Relaxed structures: P63mc CdSe(11-20) on P-31m CaSb2O6(10-12)

2 cells of CdSe(11-20) on 2 of CaSb2O6(10-12), with [1-10-1] along [10-1-1]; the film is strained by +4.8% and −1.6% in the plane and −1.3% along its normal. The learned potential PET-MAD placed the film on the substrate, for up to three pairs of terminations. DFT then relaxed up to 6 Å on each side of the interface, with the rest of the substrate held and the rest of the film rigid, and the same atoms of each slab alone.

The strained slab of P63mc CdSe(11-20) alone (44 Cd and 44 Se atoms), relaxed in r2SCAN+rVV10:
88
Lattice="0 10.3765 0 -10.5058 0 0 0 0 35.84" pbc="T T F"
Se -4.432 0.447 7.123
Se -10.433 1.156 7.117
Se -9.686 5.633 7.122
Se -5.18 6.346 7.118
Cd -2.338 1.783 7.803
Cd -9.058 3.222 7.799
Cd -7.592 6.969 7.802
Cd -3.806 8.413 7.8
Cd -5.869 0.617 9.317
Cd -4.985 4.925 9.317
Cd -0.616 5.806 9.316
Cd -10.237 10.113 9.317
Se -6.96 3.044 9.389
Se -2.538 3.874 9.394
Se -1.706 8.232 9.389
Se -7.79 9.061 9.393
Se -4.307 0.453 11.498
Se -10.415 1.297 11.496
Se -9.56 5.641 11.497
Se -5.163 6.486 11.496
Cd -7.622 7.509 11.55
Cd -2.369 2.321 11.55
Cd -8.508 3.198 11.552
Cd -3.255 8.386 11.552
Cd -5.856 0.622 13.648
Se -6.907 3.058 13.647
Se -2.523 3.916 13.646
Cd -4.977 4.942 13.646
Cd -0.603 5.81 13.648
Se -1.654 8.246 13.647
Se -7.776 9.104 13.646
Cd -10.23 10.13 13.646
Se -4.281 0.464 15.784
Se -10.402 1.322 15.783
Cd -2.35 2.348 15.783
Cd -8.482 3.216 15.784
Se -9.534 5.652 15.784
Se -5.149 6.51 15.783
Cd -7.603 7.536 15.783
Cd -3.229 8.404 15.784
Cd -5.856 0.622 17.921
Se -6.907 3.058 17.921
Se -2.523 3.916 17.92
Cd -4.977 4.942 17.919
Cd -0.603 5.81 17.921
Se -1.654 8.246 17.921
Se -7.776 9.104 17.92
Cd -10.23 10.13 17.919
Se -4.281 0.464 20.058
Se -10.402 1.322 20.057
Cd -2.35 2.348 20.056
Cd -8.482 3.216 20.058
Se -9.534 5.652 20.058
Se -5.149 6.51 20.057
Cd -7.603 7.536 20.056
Cd -3.229 8.404 20.058
Cd -5.856 0.622 22.195
Se -6.907 3.058 22.195
Se -2.523 3.916 22.194
Cd -4.977 4.942 22.193
Cd -0.603 5.81 22.195
Se -1.654 8.246 22.195
Se -7.776 9.104 22.194
Cd -10.23 10.13 22.193
Se -4.307 0.447 24.344
Se -10.416 1.291 24.347
Cd -2.368 2.317 24.287
Cd -8.511 3.191 24.288
Se -9.559 5.635 24.344
Se -5.163 6.479 24.347
Cd -7.621 7.505 24.287
Cd -3.258 8.38 24.288
Se -6.96 3.035 26.45
Se -2.536 3.865 26.449
Se -1.707 8.223 26.45
Se -7.789 9.053 26.449
Cd -5.868 0.608 26.526
Cd -4.984 4.911 26.523
Cd -0.615 5.796 26.526
Cd -10.237 10.1 26.523
Cd -2.338 1.767 28.035
Cd -9.06 3.211 28.039
Cd -7.591 6.955 28.035
Cd -3.807 8.4 28.039
Se -4.429 0.433 28.719
Se -10.435 1.147 28.723
Se -9.682 5.621 28.719
Se -5.182 6.335 28.723
